Relaxed point defects in CaBCBeN (P4/mbm)

Each is one defect in a periodic cell, named by the atoms that it adds and removes. Nearby atoms may have rearranged, and its site needn't be the most stable one. Unless it was free, the lattice is the bulk crystal's, which may come from another functional.

Ca in place of one C atom (B16Be16C15Ca17N16, charge +3, atomic moments summing to 0.5 μB), loosely relaxed in r2SCAN:
80
Lattice="5.4289 5.4289 -7.1424 5.4289 -5.4289 -7.1424 -5.4289 5.4289 -7.1424" pbc="T T T"
Ca 5.4 5.348 -19.493
N 4.516 3.623 -17.883
Be 3.381 4.729 -17.875
Be 6.128 3.395 -17.825
N 3.622 6.33 -17.842
Ca 3.146 2.655 -16.19
Ca 8.076 2.67 -16.114
B 2.224 4.935 -14.601
B 8.775 0.63 -14.266
C 7.21 0.802 -14.298
B 6.169 1.937 -14.266
C 6.34 3.554 -14.256
C 3.672 4.584 -14.287
C 1.866 6.379 -14.29
C 0.834 9.052 -14.255
B 3.431 0.799 -14.224
C 1.784 0.965 -14.225
C 4.559 1.875 -14.229
B 4.747 3.479 -14.246
B 3.491 6.201 -14.247
B 0.762 7.459 -14.247
B 0.531 1.86 -13.999
Ca 5.386 0.063 -12.48
Ca 2.666 2.773 -12.457
Ca 8.066 2.683 -12.356
Ca 0.053 5.378 -12.449
Be 6.105 -2.035 -11.119
Be 4.717 2.083 -10.85
N 4.513 -1.808 -10.766
N 7.191 -0.945 -10.792
N 6.344 1.808 -10.753
N 4.502 3.66 -10.773
N 1.774 4.495 -10.783
N 0.951 7.223 -10.758
Be -0.629 7.43 -10.838
N 1.802 -0.923 -10.651
Be 3.408 -0.68 -10.694
Be 2.035 0.688 -10.714
Be 7.447 0.67 -10.742
N 3.647 0.94 -10.726
N 0.915 1.78 -10.667
Be -0.698 2.013 -10.694
Be 0.665 3.382 -10.708
Be 6.106 3.417 -10.695
N -0.943 3.623 -10.682
Be -2.03 4.747 -10.719
Be 3.385 4.742 -10.724
Be 2.029 6.101 -10.716
N -1.768 6.355 -10.728
N 3.63 6.339 -10.617
Ca 5.37 0.443 -9.058
Ca 0.045 0.023 -8.989
Ca 2.692 2.699 -9.005
Ca -2.691 2.757 -8.996
Ca -0.017 5.405 -9
Ca 5.389 5.361 -8.976
Ca 5.939 -2.2 -8.832
C 3.52 4.502 -7.153
C 3.675 -0.937 -7.078
B 2.008 -0.785 -7.124
B 3.51 0.71 -7.079
C 1.898 0.82 -7.108
C 4.588 1.841 -7.084
C -0.863 1.86 -7.102
B 0.77 1.93 -7.094
B -0.787 3.477 -7.094
C 0.825 3.536 -7.069
B 4.655 3.456 -7.122
C -1.897 4.615 -7.112
B 1.906 4.624 -7.128
B -3.496 4.724 -7.126
C 4.449 -3.697 -6.998
B 4.575 -2.181 -6.854
Ca 0.045 -0.025 -5.274
Ca 2.781 2.673 -5.333
Ca -2.742 2.754 -5.265
Be 2.037 0.697 -3.554
N 0.912 1.806 -3.625
Be -0.715 1.996 -3.636
N 1.783 -0.905 -3.513

Ca in place of one C atom (B16Be16C15Ca17N16, charge +5, atomic moments summing to 0.5 μB), loosely relaxed in r2SCAN:
80
Lattice="5.4289 5.4289 -7.1424 5.4289 -5.4289 -7.1424 -5.4289 5.4289 -7.1424" pbc="T T T"
Ca 5.365 5.295 -19.418
N 4.505 3.612 -17.886
Be 6.121 3.385 -17.821
Be 3.381 4.729 -17.779
N 3.621 6.326 -17.828
Ca 3.129 2.58 -16.263
Ca 8.054 2.681 -16.18
B 3.484 0.737 -14.257
B 8.838 0.688 -14.25
C 1.865 0.934 -14.278
C 7.267 0.856 -14.286
C 4.571 1.849 -14.266
B 6.194 1.953 -14.285
B 4.739 3.452 -14.263
C 6.316 3.57 -14.281
C 3.66 4.552 -14.306
B 2.247 4.973 -14.269
B 3.491 6.207 -14.307
C 1.838 6.386 -14.312
B 0.733 7.463 -14.262
C 0.848 9.047 -14.279
B 0.602 1.533 -14.067
Ca 5.407 0.062 -12.476
Ca 2.686 2.723 -12.418
Ca 0.007 5.405 -12.423
Ca 2.698 8.157 -12.395
Ca 8.021 2.653 -12.302
Be 6.131 -2.01 -10.961
Be 4.714 2.08 -10.862
Be -0.629 7.425 -10.856
N 3.638 0.937 -10.793
N 4.496 3.654 -10.784
N 1.772 4.494 -10.789
Be -2.034 4.74 -10.754
Be 3.379 4.742 -10.77
Be 2.031 6.097 -10.753
N -1.77 6.346 -10.798
N 0.949 7.218 -10.756
N 1.795 -0.93 -10.668
Be 3.399 -0.681 -10.708
Be 2.028 0.683 -10.741
N 0.913 1.778 -10.71
N 6.335 1.796 -10.75
Be -0.699 2.013 -10.727
Be 0.661 3.381 -10.737
Be 6.098 3.407 -10.707
N -0.946 3.62 -10.718
N 3.638 6.343 -10.732
N 4.529 -1.791 -10.648
Be 7.447 0.668 -10.644
N 7.196 -0.942 -10.503
Ca 5.295 0.418 -9.116
Ca 5.388 5.327 -9.069
Ca 0.057 0.048 -9.004
Ca 2.683 2.735 -9.034
Ca -2.671 2.769 -9.022
Ca 0.017 5.401 -9.034
Ca 5.961 -2.191 -8.683
C 3.609 -0.872 -7.117
B 1.928 -0.727 -7.141
B 3.451 0.763 -7.109
C 1.862 0.858 -7.121
C -0.86 1.859 -7.117
C 4.565 1.859 -7.117
B 0.759 1.965 -7.097
B -0.754 3.466 -7.096
B 4.67 3.48 -7.14
C 0.851 3.572 -7.051
B -3.432 4.639 -7.144
C -1.865 4.576 -7.121
C 3.568 4.559 -7.145
B 1.951 4.668 -7.12
C 4.563 -3.585 -6.99
B 4.331 -2.088 -6.894
Ca 0.017 -0.012 -5.271
Ca 2.776 2.695 -5.331
Be 2.036 0.687 -3.573
Be -0.697 2.014 -3.597
N 1.775 -0.912 -3.546
N 0.931 1.82 -3.506

Be in place of one N atom (B16Be17C16Ca16N15, charge +3), relaxed in r2SCAN:
80
Lattice="5.4289 5.4289 -7.1424 5.4289 -5.4289 -7.1424 -5.4289 5.4289 -7.1424" pbc="T T T"
Ca 5.44 5.326 -19.568
Be 6.114 3.421 -17.802
N 4.507 3.645 -17.802
Be 3.415 4.764 -17.77
N 3.689 6.398 -17.687
Ca 2.719 2.727 -16.103
Ca 5.415 5.405 -16.057
Ca 2.691 8.129 -16.061
B 3.491 0.756 -14.308
C 1.88 0.868 -14.301
C 7.307 0.888 -14.253
C 4.591 1.862 -14.292
B 6.202 1.985 -14.27
B 4.703 3.482 -14.283
C 6.309 3.594 -14.283
B 0.768 7.418 -14.287
C 0.882 9.021 -14.29
B 8.903 0.758 -14.16
B 0.802 1.949 -14.184
C 3.597 4.58 -14.23
B 3.485 6.2 -14.243
C 1.866 6.308 -14.234
B 1.999 4.713 -14.145
C 0.874 3.586 -14.006
Ca 2.933 2.662 -12.506
Be 0.077 2.793 -12.477
Ca -0.051 5.647 -12.506
Ca 5.451 0.001 -12.402
Ca 8.039 2.728 -12.421
N 0.981 1.973 -11.136
N -0.75 3.692 -11.133
Be 2.04 0.751 -10.832
Be 0.875 3.592 -10.763
Be -1.963 4.754 -10.833
Be 6.108 -2.034 -10.676
N 4.478 -1.802 -10.669
N 1.749 -0.848 -10.706
Be 3.38 -0.659 -10.656
N 3.638 0.948 -10.678
N 6.364 1.793 -10.668
Be -0.642 2.071 -10.72
Be 6.136 3.399 -10.663
N 4.503 3.639 -10.655
Be 3.451 4.753 -10.666
Be 2.046 6.17 -10.667
N -1.763 6.348 -10.683
N 0.928 7.218 -10.657
N 7.227 -0.913 -10.649
Be 7.482 0.702 -10.632
Be 4.767 2.027 -10.648
N 3.608 6.317 -10.636
Be -0.685 7.478 -10.648
Ca 5.443 0.004 -8.966
Ca 2.723 -2.686 -8.936
Ca 2.813 2.682 -8.875
Ca -0.03 5.527 -8.873
C 3.585 -0.834 -7.157
B 1.975 -0.728 -7.157
B 3.471 0.776 -7.165
C 1.862 0.881 -7.176
C 4.577 1.877 -7.152
B 0.766 1.981 -7.151
B -0.733 3.481 -7.151
C 0.885 3.598 -7.186
C -1.831 4.577 -7.178
B -3.442 4.69 -7.159
C -0.846 1.87 -7.114
B 4.701 3.486 -7.129
C 3.605 4.594 -7.106
B 1.985 4.699 -7.149
B 4.664 -1.911 -7.038
C 4.606 -3.538 -6.852
Ca 0.048 0.012 -5.295
Ca 2.713 2.735 -5.258
Ca -2.698 2.767 -5.295
N 1.863 -0.965 -3.565
Be 2.057 0.666 -3.516
N 0.917 1.767 -3.526
Be -0.693 2.021 -3.539
Ca 0.025 0.006 -1.8

Be in place of one N atom (B16Be17C16Ca16N15, charge +5), loosely relaxed in r2SCAN:
80
Lattice="5.4289 5.4289 -7.1424 5.4289 -5.4289 -7.1424 -5.4289 5.4289 -7.1424" pbc="T T T"
Ca 5.391 5.401 -19.577
N 3.651 6.353 -17.861
Be 6.055 3.392 -17.8
N 4.47 3.63 -17.792
Be 3.363 4.728 -17.832
Ca 2.672 2.737 -16.102
Ca 5.422 5.402 -16.138
Ca 2.693 8.143 -16.143
B 8.891 0.747 -14.317
B 3.462 0.754 -14.29
C 1.848 0.863 -14.282
C 7.282 0.875 -14.317
C 4.561 1.867 -14.264
B 6.183 1.974 -14.283
C 6.303 3.589 -14.275
B 3.524 6.24 -14.341
C 0.881 9.01 -14.275
B 0.741 1.952 -14.233
B 4.71 3.456 -14.198
B 0.746 7.424 -14.2
C 0.858 3.568 -14.138
B 1.937 4.647 -14.122
C 3.591 4.593 -14.068
C 1.882 6.302 -14.072
Be 2.902 5.61 -12.756
Ca 2.774 2.52 -12.485
Ca -0.193 5.494 -12.494
Ca 5.441 -0.032 -12.428
Ca 8.113 2.688 -12.432
N 3.473 6.168 -11.284
Be 3.689 4.745 -10.784
Be 2.04 6.381 -10.779
Be 6.029 -2.103 -10.678
N 4.386 -1.925 -10.716
N 7.166 -0.976 -10.659
N 1.73 -0.936 -10.675
Be 3.365 -0.735 -10.672
Be 2.047 0.662 -10.673
Be 7.454 0.657 -10.692
N 3.652 0.846 -10.685
N 6.353 1.759 -10.661
N 1.02 1.868 -10.719
Be -0.676 2.027 -10.703
Be 0.602 3.334 -10.748
Be 6.098 3.347 -10.662
N -0.866 3.718 -10.718
Be -2.065 4.753 -10.683
N -1.854 6.357 -10.691
Be 4.76 1.931 -10.635
N 4.426 3.525 -10.555
N 0.826 7.14 -10.576
Be -0.775 7.471 -10.643
Ca 5.454 -0.046 -8.963
Ca 2.799 2.635 -8.88
Ca -0.09 5.514 -8.876
Ca 2.705 -2.619 -8.842
C -0.836 1.878 -7.253
C 0.878 3.594 -7.266
C 4.569 -3.573 -7.153
B 1.983 -0.735 -7.165
B 3.469 0.748 -7.152
C 1.863 0.875 -7.195
B 0.773 1.984 -7.247
B -0.726 3.492 -7.245
C -1.834 4.583 -7.193
C 3.593 4.569 -7.173
B -3.447 4.694 -7.159
B 1.98 4.693 -7.201
B 4.671 -1.972 -7.097
C 3.585 -0.863 -7.137
C 4.577 1.849 -7.122
B 4.688 3.466 -7.143
Ca 0.227 0.01 -5.407
Ca -2.7 2.933 -5.404
Ca 2.679 2.729 -5.296
Be -0.764 1.95 -3.725
N 0.801 1.682 -3.594
N 1.768 -0.97 -3.546
Be 1.98 0.653 -3.541
Ca 0.104 -0.021 -1.701

Be in place of one N atom (B16Be17C16Ca16N15, charge +4, atomic moments summing to 0.5 μB), loosely relaxed in r2SCAN:
80
Lattice="5.4289 5.4289 -7.1424 5.4289 -5.4289 -7.1424 -5.4289 5.4289 -7.1424" pbc="T T T"
Ca 5.404 5.412 -19.578
N 3.657 6.361 -17.857
Be 6.073 3.404 -17.797
N 4.483 3.633 -17.792
Be 3.379 4.731 -17.838
Ca 2.686 2.721 -16.111
Ca 5.432 5.416 -16.135
B 3.46 0.748 -14.296
B 8.89 0.745 -14.301
C 1.845 0.857 -14.295
C 7.28 0.865 -14.297
B 0.737 1.947 -14.271
C 4.559 1.861 -14.262
B 6.181 1.965 -14.274
C 6.293 3.58 -14.273
B 3.521 6.236 -14.323
C 0.87 9.002 -14.273
B 4.7 3.451 -14.201
C 0.85 3.563 -14.205
B 1.926 4.641 -14.152
B 0.742 7.416 -14.205
C 3.579 4.589 -14.07
C 1.879 6.294 -14.076
Be 2.885 5.598 -12.731
Ca 2.754 2.521 -12.494
Ca -0.192 5.477 -12.493
Ca 5.436 -0.023 -12.429
Ca 8.129 2.696 -12.434
N 3.493 6.197 -11.269
Be 3.546 4.711 -10.781
Be 2.005 6.259 -10.772
Be 6.044 -2.097 -10.685
N 4.407 -1.907 -10.725
N 7.179 -0.963 -10.668
N 1.747 -0.918 -10.68
Be 3.375 -0.723 -10.671
Be 2.051 0.68 -10.671
Be 7.453 0.667 -10.698
N 3.661 0.863 -10.686
N 6.354 1.769 -10.656
N 1.013 1.874 -10.717
Be -0.655 2.052 -10.708
Be 0.665 3.387 -10.741
Be 6.118 3.359 -10.659
N -0.848 3.719 -10.719
Be -2.037 4.761 -10.677
N -1.843 6.37 -10.695
Be 4.758 1.967 -10.646
N 4.468 3.578 -10.583
N 0.869 7.178 -10.583
Be -0.743 7.468 -10.648
Ca 5.439 -0.028 -8.966
Ca -2.722 2.723 -8.997
Ca 2.684 -2.64 -8.888
Ca 2.786 2.64 -8.891
Ca -0.081 5.502 -8.888
C 4.564 -3.58 -7.173
B 1.971 -0.744 -7.164
B 3.465 0.743 -7.155
C 1.859 0.864 -7.177
C -0.838 1.874 -7.229
B 0.771 1.975 -7.212
B -0.736 3.488 -7.211
C 0.868 3.584 -7.215
C -1.847 4.575 -7.18
C 3.582 4.564 -7.153
B -3.46 4.685 -7.166
B 1.969 4.684 -7.169
B 4.664 -1.975 -7.13
C 3.575 -0.868 -7.148
C 4.573 1.845 -7.122
B 4.677 3.464 -7.131
Ca 0.199 -0.028 -5.361
Ca -2.737 2.912 -5.365
Ca 2.689 2.72 -5.288
Be -0.757 1.956 -3.746
N 0.817 1.694 -3.589
N 1.795 -0.965 -3.546
Be 1.994 0.659 -3.534
Ca 0.074 -0.039 -1.747

Be in place of one B atom (B15Be17C16Ca16N16, charge -1), loosely relaxed in r2SCAN:
80
Lattice="5.4289 5.4289 -7.1424 5.4289 -5.4289 -7.1424 -5.4289 5.4289 -7.1424" pbc="T T T"
Ca 5.406 5.429 -19.576
Be 6.112 3.403 -17.855
N 4.501 3.631 -17.871
Be 3.398 4.74 -17.829
N 3.639 6.346 -17.839
Ca 2.715 2.726 -16.08
Ca 8.142 2.692 -16.134
B 8.862 0.719 -14.283
B 3.472 0.764 -14.284
C 7.255 0.828 -14.284
C 1.848 0.869 -14.285
B 0.71 1.946 -14.288
C 4.58 1.854 -14.285
B 6.191 1.935 -14.284
C 0.799 3.511 -14.287
B 4.756 3.484 -14.283
C 6.354 3.54 -14.285
C 3.711 4.586 -14.284
Be 2.001 4.719 -14.285
B 3.459 6.176 -14.283
C 1.864 6.42 -14.285
B 0.766 7.472 -14.285
C 0.827 9.066 -14.284
Ca 2.719 2.725 -12.489
Ca 0.006 5.431 -12.489
Ca 5.423 -0.006 -12.427
Ca 8.143 2.693 -12.437
Be 0.683 3.402 -10.753
N 1.787 4.51 -10.758
Be 6.112 -2.027 -10.674
N 4.502 -1.797 -10.709
N 1.787 -0.918 -10.72
N 7.216 -0.918 -10.671
Be 3.398 -0.689 -10.699
Be 2.029 0.688 -10.73
Be 7.457 0.687 -10.69
N 3.64 0.917 -10.712
N 0.925 1.796 -10.721
N 6.354 1.796 -10.732
Be -0.685 2.026 -10.701
Be 4.743 2.025 -10.715
Be 6.112 3.403 -10.713
N -0.928 3.631 -10.72
N 4.501 3.632 -10.699
Be -2.031 4.74 -10.729
Be 3.398 4.74 -10.742
Be 2.028 6.116 -10.737
N -1.789 6.346 -10.718
N 3.639 6.346 -10.732
N 0.925 7.225 -10.693
Be -0.686 7.453 -10.714
Ca 0.016 0.001 -8.972
Ca -2.717 2.727 -8.976
Ca 2.707 2.711 -9.006
Ca -0.002 5.421 -9.001
Ca 5.408 5.431 -8.993
Ca 5.439 0.002 -8.937
C 4.51 -3.629 -7.141
B 4.659 -2.003 -7.142
C 3.583 -0.867 -7.142
B 1.992 -0.77 -7.144
B 3.475 0.759 -7.141
C 1.857 0.856 -7.143
C -0.859 1.863 -7.141
C 4.563 1.87 -7.142
B 0.754 1.954 -7.144
B -0.763 3.467 -7.143
B 4.652 3.481 -7.14
C 0.856 3.563 -7.143
C 3.543 4.544 -7.141
C -1.859 4.572 -7.141
B -3.483 4.708 -7.143
B 1.94 4.654 -7.143
Ca 0.012 0.001 -5.314
Ca -2.715 2.726 -5.308
Ca 2.711 2.708 -5.279
N 1.786 -0.918 -3.562
Be 2.029 0.688 -3.554
N 0.924 1.796 -3.565
Be -0.686 2.026 -3.584

B in place of one N atom (B17Be16C16Ca16N15, charge -2), relaxed in r2SCAN:
80
Lattice="5.4289 5.4289 -7.1424 5.4289 -5.4289 -7.1424 -5.4289 5.4289 -7.1424" pbc="T T T"
Ca 5.422 5.419 -19.611
Be 6.122 3.392 -17.855
N 4.511 3.618 -17.856
Be 3.389 4.724 -17.857
N 3.579 6.312 -17.861
Ca 2.725 2.71 -16.102
Ca 5.423 5.418 -16.101
Ca 2.694 8.132 -16.102
B 3.471 0.756 -14.285
B 8.895 0.753 -14.266
C 1.849 0.864 -14.296
C 7.277 0.865 -14.261
C 4.568 1.851 -14.286
B 0.756 1.963 -14.299
B 6.184 1.959 -14.285
B 4.676 3.468 -14.286
C 0.864 3.577 -14.326
C 6.299 3.582 -14.283
C 3.584 4.563 -14.311
B 1.964 4.672 -14.294
B 3.466 6.182 -14.304
C 1.849 6.294 -14.308
B 0.756 7.387 -14.282
C 0.87 9.011 -14.285
Ca 5.424 0.006 -12.467
Ca 2.705 2.699 -12.475
Ca 8.123 2.703 -12.468
Ca 0.01 5.412 -12.465
Be 6.148 -1.995 -10.71
N 4.555 -1.734 -10.711
N 1.825 -0.966 -10.71
N 7.225 -0.914 -10.712
Be 3.415 -0.673 -10.712
Be 2.001 0.65 -10.714
Be 7.426 0.68 -10.714
N 3.601 0.946 -10.715
N 0.811 1.65 -10.715
N 6.32 1.801 -10.712
Be -0.77 1.948 -10.716
Be 4.712 2.045 -10.714
Be 0.561 3.244 -10.71
Be 6.097 3.409 -10.713
N -1.04 3.543 -10.713
N 4.472 3.664 -10.713
B 1.746 4.459 -10.707
Be -2.054 4.721 -10.713
Be 3.493 4.885 -10.715
Be 2.152 6.205 -10.719
N -1.77 6.32 -10.715
N 3.734 6.458 -10.729
N 0.944 7.21 -10.714
Be -0.669 7.433 -10.714
Ca 2.731 -2.712 -8.954
Ca 5.423 0.008 -8.958
Ca 2.71 2.7 -8.951
Ca 0.009 5.415 -8.961
B 4.679 -1.961 -7.157
C 3.584 -0.865 -7.155
C 4.562 -3.582 -7.144
B 1.963 -0.757 -7.143
B 3.471 0.755 -7.141
C 1.849 0.865 -7.133
C -0.867 1.847 -7.143
C 4.568 1.851 -7.137
B 0.755 1.963 -7.13
B -0.75 3.468 -7.128
B 4.675 3.468 -7.138
C 0.864 3.577 -7.101
C -1.845 4.564 -7.128
C 3.583 4.563 -7.113
B -3.466 4.672 -7.141
B 1.964 4.672 -7.132
Ca 0.011 0.026 -5.338
Ca -2.697 2.719 -5.331
Ca 2.721 2.71 -5.323
N 1.75 -0.9 -3.568
Be 2.044 0.7 -3.57
N 0.981 1.838 -3.568
Be -0.612 2.104 -3.574
Ca 0.011 0.024 -1.804

B in place of one N atom (B17Be16C16Ca16N15, charge -1, atomic moments summing to 0.6 μB), loosely relaxed in r2SCAN:
80
Lattice="5.4289 5.4289 -7.1424 5.4289 -5.4289 -7.1424 -5.4289 5.4289 -7.1424" pbc="T T T"
Ca 5.42 5.416 -19.592
Be 6.122 3.4 -17.856
N 4.508 3.62 -17.855
Be 3.385 4.719 -17.856
N 3.588 6.3 -17.862
Ca 2.724 2.71 -16.119
Ca 5.422 5.416 -16.122
Ca 2.703 8.136 -16.122
B 3.469 0.756 -14.283
B 8.895 0.753 -14.268
C 1.851 0.863 -14.298
C 7.279 0.863 -14.261
C 4.567 1.857 -14.284
B 0.753 1.963 -14.302
B 6.182 1.958 -14.284
B 4.675 3.47 -14.286
C 0.861 3.571 -14.33
C 6.295 3.578 -14.286
C 3.579 4.568 -14.31
B 1.961 4.675 -14.292
B 3.467 6.182 -14.302
C 1.851 6.292 -14.307
B 0.754 7.387 -14.282
C 0.866 9.006 -14.283
Ca 5.424 0.008 -12.453
Ca 2.695 2.716 -12.444
Ca 8.129 2.706 -12.448
Ca 0.006 5.405 -12.442
Be 6.14 -2.001 -10.71
N 4.545 -1.74 -10.711
N 1.82 -0.952 -10.709
N 7.219 -0.918 -10.709
Be 3.413 -0.668 -10.711
Be 2.007 0.659 -10.713
Be 7.434 0.674 -10.713
N 3.612 0.951 -10.715
N 0.814 1.656 -10.715
N 6.338 1.797 -10.709
Be -0.769 1.944 -10.717
Be 4.727 2.052 -10.714
Be 0.546 3.249 -10.71
Be 6.114 3.408 -10.712
N -1.055 3.529 -10.714
N 4.512 3.668 -10.715
B 1.742 4.457 -10.708
Be -2.052 4.72 -10.713
Be 3.481 4.853 -10.72
Be 2.138 6.192 -10.718
N -1.758 6.32 -10.715
N 3.731 6.44 -10.734
N 0.958 7.232 -10.714
Be -0.658 7.438 -10.714
Ca 2.729 -2.711 -8.983
Ca 5.426 0.01 -8.973
Ca 2.699 2.72 -8.982
Ca 0.008 5.408 -8.981
B 4.678 -1.96 -7.16
C 3.577 -0.861 -7.156
C 4.561 -3.577 -7.145
B 1.96 -0.755 -7.145
B 3.469 0.756 -7.144
C 1.852 0.863 -7.133
C -0.867 1.853 -7.144
C 4.567 1.857 -7.139
B 0.753 1.963 -7.127
B -0.75 3.469 -7.125
B 4.674 3.47 -7.138
C 0.861 3.572 -7.096
C -1.852 4.568 -7.126
C 3.579 4.567 -7.113
B -3.468 4.674 -7.14
B 1.961 4.675 -7.131
Ca 0.008 0.017 -5.306
Ca -2.697 2.719 -5.301
Ca 2.723 2.709 -5.307
N 1.76 -0.894 -3.567
Be 2.052 0.7 -3.569
N 0.983 1.835 -3.57
Be -0.617 2.094 -3.575
Ca 0.007 0.016 -1.836

B in place of one C atom (B17Be16C15Ca16N16, charge -1), loosely relaxed in r2SCAN:
80
Lattice="5.4289 5.4289 -7.1424 5.4289 -5.4289 -7.1424 -5.4289 5.4289 -7.1424" pbc="T T T"
Ca 5.418 5.432 -19.596
Be 6.113 3.403 -17.859
N 4.502 3.632 -17.871
Be 3.398 4.74 -17.86
N 3.642 6.347 -17.83
Ca 2.706 2.721 -16.098
Ca 8.138 2.706 -16.118
B 3.459 0.739 -14.284
B 8.883 0.741 -14.284
C 1.842 0.799 -14.286
C 7.266 0.854 -14.285
B 0.752 1.909 -14.281
C 4.547 1.855 -14.285
B 6.167 1.951 -14.286
B 4.686 3.484 -14.285
B 0.875 3.583 -14.289
C 6.283 3.563 -14.285
C 3.639 4.618 -14.285
B 2.036 4.751 -14.283
B 3.508 6.222 -14.283
C 1.903 6.35 -14.286
B 0.767 7.399 -14.289
C 0.853 8.992 -14.284
Ca 2.707 2.719 -12.471
Ca 8.143 2.708 -12.452
Ca 0.003 5.42 -12.479
Ca 5.426 -0.004 -12.43
Be 6.113 -2.025 -10.706
N 4.5 -1.797 -10.72
N 1.787 -0.918 -10.717
N 7.218 -0.917 -10.749
Be 3.399 -0.688 -10.706
Be 2.03 0.688 -10.727
Be 7.458 0.687 -10.714
N 3.64 0.917 -10.716
N 0.925 1.795 -10.71
N 6.356 1.796 -10.724
Be -0.684 2.028 -10.706
Be 4.744 2.025 -10.713
Be 0.684 3.403 -10.721
Be 6.113 3.402 -10.711
N -0.929 3.632 -10.707
N 4.503 3.633 -10.701
N 1.789 4.511 -10.679
Be -2.03 4.742 -10.722
Be 3.398 4.74 -10.712
Be 2.029 6.116 -10.713
N -1.789 6.346 -10.714
N 3.642 6.347 -10.743
N 0.928 7.226 -10.704
Be -0.684 7.453 -10.718
Ca 0.004 0.007 -8.995
Ca -2.711 2.718 -8.997
Ca 2.711 2.715 -9.001
Ca 0.006 5.427 -9
Ca 5.419 5.427 -8.974
Ca 5.435 -0.005 -8.948
C 4.538 -3.598 -7.144
B 4.622 -1.961 -7.14
C 3.512 -0.873 -7.141
B 1.93 -0.751 -7.141
B 3.452 0.744 -7.139
C 1.84 0.869 -7.144
C 4.564 1.837 -7.142
C -0.838 1.881 -7.143
B 0.761 1.974 -7.143
B -0.738 3.48 -7.138
B 4.666 3.457 -7.142
C 0.873 3.58 -7.145
C 3.566 4.549 -7.142
B -3.468 4.647 -7.143
C -1.844 4.554 -7.142
B 1.96 4.674 -7.144
Ca 0.004 0.008 -5.291
Ca -2.706 2.719 -5.289
Ca 2.711 2.717 -5.286
N 1.787 -0.918 -3.564
Be 2.03 0.688 -3.558
N 0.926 1.795 -3.573
Be -0.684 2.027 -3.58

B in place of one Be atom (B17Be15C16Ca16N16, charge +1), loosely relaxed in r2SCAN:
80
Lattice="5.4289 5.4289 -7.1424 5.4289 -5.4289 -7.1424 -5.4289 5.4289 -7.1424" pbc="T T T"
Ca 5.412 5.41 -19.602
Be 6.101 3.429 -17.855
N 4.49 3.633 -17.857
Be 3.395 4.744 -17.856
N 3.659 6.367 -17.856
Ca 2.707 2.71 -16.145
Ca 8.135 2.71 -16.134
Ca 5.414 5.407 -16.11
Ca 2.694 8.128 -16.109
B 3.46 0.746 -14.281
B 8.891 0.746 -14.288
C 1.845 0.857 -14.273
C 7.274 0.855 -14.287
C 4.561 1.847 -14.284
B 0.747 1.957 -14.281
B 6.177 1.958 -14.286
B 4.674 3.46 -14.288
C 0.859 3.571 -14.279
C 6.289 3.571 -14.283
C 3.575 4.561 -14.28
B 1.958 4.67 -14.288
B 3.462 6.175 -14.278
C 1.845 6.284 -14.282
B 0.748 7.388 -14.287
C 0.86 9 -14.283
Ca 2.74 2.706 -12.483
Ca 8.131 2.699 -12.461
Ca -0.013 5.451 -12.482
Ca 5.419 -0.011 -12.427
Ca 5.423 5.424 -12.436
Ca 2.712 8.139 -12.436
Be 6.092 -2.049 -10.713
N 4.464 -1.816 -10.713
N 7.208 -0.928 -10.714
N 1.732 -0.838 -10.713
Be 3.366 -0.673 -10.714
Be 7.461 0.683 -10.713
Be 2.035 0.761 -10.714
N 3.64 0.932 -10.715
N 6.355 1.782 -10.714
Be -0.67 2.038 -10.715
N 0.967 1.958 -10.713
Be 4.751 2.032 -10.713
B 0.712 3.429 -10.715
Be 6.14 3.389 -10.712
N 4.521 3.64 -10.716
N -0.761 3.672 -10.715
N 1.73 4.452 -10.713
Be -1.956 4.744 -10.715
Be 3.392 4.71 -10.713
Be 1.999 6.109 -10.713
N -1.775 6.346 -10.713
N 3.6 6.306 -10.714
N 0.934 7.243 -10.714
Be -0.679 7.462 -10.714
Ca 5.424 -0.007 -9.001
Ca 5.425 5.42 -8.991
Ca 2.741 2.709 -8.943
Ca -0.007 5.453 -8.944
C 1.845 0.856 -7.155
C -1.855 4.562 -7.154
C 4.559 -3.582 -7.137
B 4.672 -1.968 -7.133
C 3.574 -0.867 -7.13
B 1.959 -0.757 -7.143
B 3.461 0.746 -7.142
C -0.869 1.847 -7.149
C 4.561 1.847 -7.141
B 0.747 1.957 -7.145
B -0.757 3.46 -7.148
B 4.674 3.46 -7.14
C 0.859 3.571 -7.149
C 3.575 4.561 -7.144
B -3.469 4.672 -7.142
B 1.958 4.669 -7.141
Ca 2.71 2.706 -5.281
N 1.87 -0.977 -3.571
Be 2.045 0.653 -3.571
N 0.907 1.755 -3.57
Be -0.715 1.996 -3.572
